Relaxed point defects in K3Se3I3Br6Bi4Ca12 (Pm-3n)

Each is one defect in a periodic cell, named by the atoms that it adds and removes. Nearby atoms may have rearranged, and its site needn't be the most stable one. Unless it was free, the lattice is the bulk crystal's, which may come from another functional.

Na in place of one Ca atom (Bi8Br12Ca23I6K6NaSe6, charge -1), relaxed in r2SCAN:
62
Lattice="12.6752 0 0 0 12.6752 0 0 0 12.6752" pbc="T T T"
Br 9.59 0.006 0.007
Ca 3.288 2.995 0.022
Ca 9.271 2.998 0.03
K 6.321 6.333 0.027
Ca 3.358 9.679 0.01
Ca 9.293 9.685 0.007
Br 3.059 12.664 0.007
K 12.661 6.274 0.051
Na 0 3.439 2.972
Ca 6.325 3.363 2.953
Ca 6.327 9.323 2.965
Ca 12.673 9.393 2.992
Br 12.667 12.442 3.031
I 6.332 12.673 3.145
Bi 3.157 3.177 3.192
Bi 9.511 3.187 3.178
Se 12.674 6.5 3.19
Bi 3.187 9.516 3.166
Bi 9.475 9.515 3.169
Ca 2.981 0.015 3.346
Ca 9.679 0.023 3.349
Ca 2.904 6.338 3.346
Ca 9.788 6.342 3.35
Br 6.301 6.351 3.275
K 0.001 0.019 6.248
Ca 3.342 2.917 6.326
Ca 9.347 2.959 6.33
K 0.014 6.334 6.325
Ca 3.337 9.664 6.328
Ca 9.333 9.696 6.331
Se 3.168 12.641 6.332
K 6.338 12.657 6.314
Se 9.508 12.669 6.333
Br 6.347 3.249 6.421
Br 3.269 6.447 6.353
Br 9.421 6.388 6.354
Br 6.339 9.399 6.354
I 12.663 9.518 6.383
I 12.674 3.173 6.469
Ca 2.99 0.001 9.28
Ca 9.693 0.004 9.284
Ca 2.984 6.338 9.336
Ca 9.748 6.345 9.337
Br 6.292 6.343 9.428
Bi 3.188 3.164 9.498
Bi 9.512 3.176 9.526
Se 0.015 6.376 9.523
Bi 3.177 9.514 9.514
Bi 9.493 9.511 9.511
I 6.353 12.664 9.485
Br 0.001 12.572 9.555
Ca 6.338 3.342 9.702
Ca 0.022 3.415 9.689
Ca 0 9.342 9.684
Ca 6.334 9.326 9.711
Br 0.119 3.04 12.577
K 6.315 0.005 12.657
Se 6.313 3.17 12.66
I 3.153 6.356 12.657
I 9.493 6.361 12.657
Se 6.33 9.506 12.666
Br 12.668 9.579 12.654

Na in place of one Ca atom (Bi8Br12Ca23I6K6NaSe6, charge +1), relaxed in r2SCAN:
62
Lattice="12.6752 0 0 0 12.6752 0 0 0 12.6752" pbc="T T T"
Ca 9.258 3.022 0.014
Br 12.663 9.477 0.016
Se 6.335 9.568 0.041
Br 3.047 0.042 0.144
Br 9.545 0.025 0.126
Se 6.268 3.227 0.053
I 9.626 6.369 0.075
K 0.12 6.155 0.181
Na 12.423 2.805 2.758
Ca 12.642 9.693 2.942
Ca 6.363 3.43 2.993
Ca 6.322 9.505 2.988
Br 12.583 12.612 3.094
I 6.116 0.174 3.167
Bi 9.461 3.234 3.181
Bi 3 3.315 3.19
Se 0.997 5.238 3.19
Br 6.39 6.44 3.211
Bi 9.522 9.487 3.172
Bi 3.099 9.555 3.165
Ca 2.855 12.672 3.344
Ca 9.552 0.056 3.353
Ca 9.35 6.336 3.401
Ca 3.442 6.508 3.434
Br 6.273 3.292 6.209
K 0.131 6.223 6.175
Br 6.326 9.485 6.202
Se 3.113 0.02 6.293
K 6.291 0.041 6.345
Se 9.449 0.003 6.308
Ca 9.33 2.98 6.346
Br 9.512 6.373 6.341
I 12.649 9.41 6.273
Ca 3.265 2.964 6.413
I 12.633 3.08 6.444
Br 3.371 6.454 6.393
Ca 3.322 9.709 6.365
Ca 9.315 9.712 6.355
K 12.612 12.6 6.368
Ca 2.943 0.029 9.261
Ca 9.65 0.025 9.264
Ca 9.771 6.357 9.342
Ca 2.986 6.385 9.366
Br 6.33 6.385 9.381
I 6.304 0.046 9.505
Bi 3.166 3.195 9.5
Bi 9.462 3.192 9.527
Se 0.024 6.365 9.516
Bi 9.481 9.528 9.511
Bi 3.165 9.565 9.511
Br 12.636 12.578 9.602
Ca 12.653 3.417 9.655
Ca 12.668 9.314 9.679
Ca 6.315 3.395 9.762
Ca 6.321 9.38 9.754
Br 0.078 2.962 12.549
Ca 3.26 3.049 12.61
K 6.445 6.394 12.582
K 6.308 0.058 12.663
I 3.274 6.393 12.652
Ca 3.358 9.706 12.656
Ca 9.307 9.706 12.664

Na in place of one Ca atom (Bi8Br12Ca23I6K6NaSe6, atomic moments summing to 0.6 μB), relaxed in r2SCAN:
62
Lattice="12.6752 0 0 0 12.6752 0 0 0 12.6752" pbc="T T T"
Br 9.581 0.004 0.036
Ca 3.274 2.994 0.013
Se 6.335 3.166 0.039
K 6.321 6.332 0.039
K 12.661 6.293 0.035
Se 6.332 9.503 0.015
Ca 3.359 9.682 0.002
Ca 9.298 9.683 0.003
Br 3.059 12.673 0.059
Na 0.036 3.49 2.92
Ca 6.3 3.354 3.004
Ca 6.338 9.321 2.982
Ca 12.666 9.376 2.998
Br 12.667 12.495 3.042
I 6.369 0.029 3.151
Bi 3.167 3.182 3.185
Bi 9.512 3.18 3.176
Se 12.67 6.46 3.184
Bi 3.183 9.514 3.17
Bi 9.484 9.507 3.172
Ca 2.966 0.011 3.329
Ca 2.918 6.343 3.349
Br 6.319 6.33 3.28
Ca 9.764 6.369 3.347
Ca 9.704 12.654 3.349
K 0 0.011 6.259
Ca 3.333 2.927 6.334
Br 6.342 3.243 6.313
K 0.02 6.338 6.332
Br 9.431 6.345 6.343
Br 3.267 6.416 6.346
Br 6.339 9.407 6.317
Ca 3.339 9.672 6.342
Ca 9.329 9.697 6.343
Se 3.166 12.656 6.311
K 6.335 12.653 6.316
Se 9.507 12.671 6.323
Ca 9.342 2.953 6.364
I 12.657 3.173 6.37
I 12.664 9.515 6.372
Ca 9.741 6.349 9.331
Ca 2.983 6.35 9.336
Ca 2.986 12.672 9.25
Ca 9.692 12.671 9.271
Br 6.306 6.334 9.447
I 6.345 0.013 9.486
Bi 3.184 3.167 9.503
Bi 9.505 3.171 9.518
Se 0.013 6.362 9.519
Bi 3.178 9.522 9.515
Bi 9.495 9.51 9.513
Br 0.001 12.618 9.55
Ca 0.006 3.408 9.678
Ca -0.001 9.339 9.691
Ca 6.338 9.327 9.739
Ca 6.341 3.346 9.752
Br 0.053 3.055 12.611
K 6.307 -0.001 12.659
Ca 9.312 2.99 12.665
I 9.49 6.333 12.662
I 3.152 6.359 12.667
Br 12.671 9.572 12.671
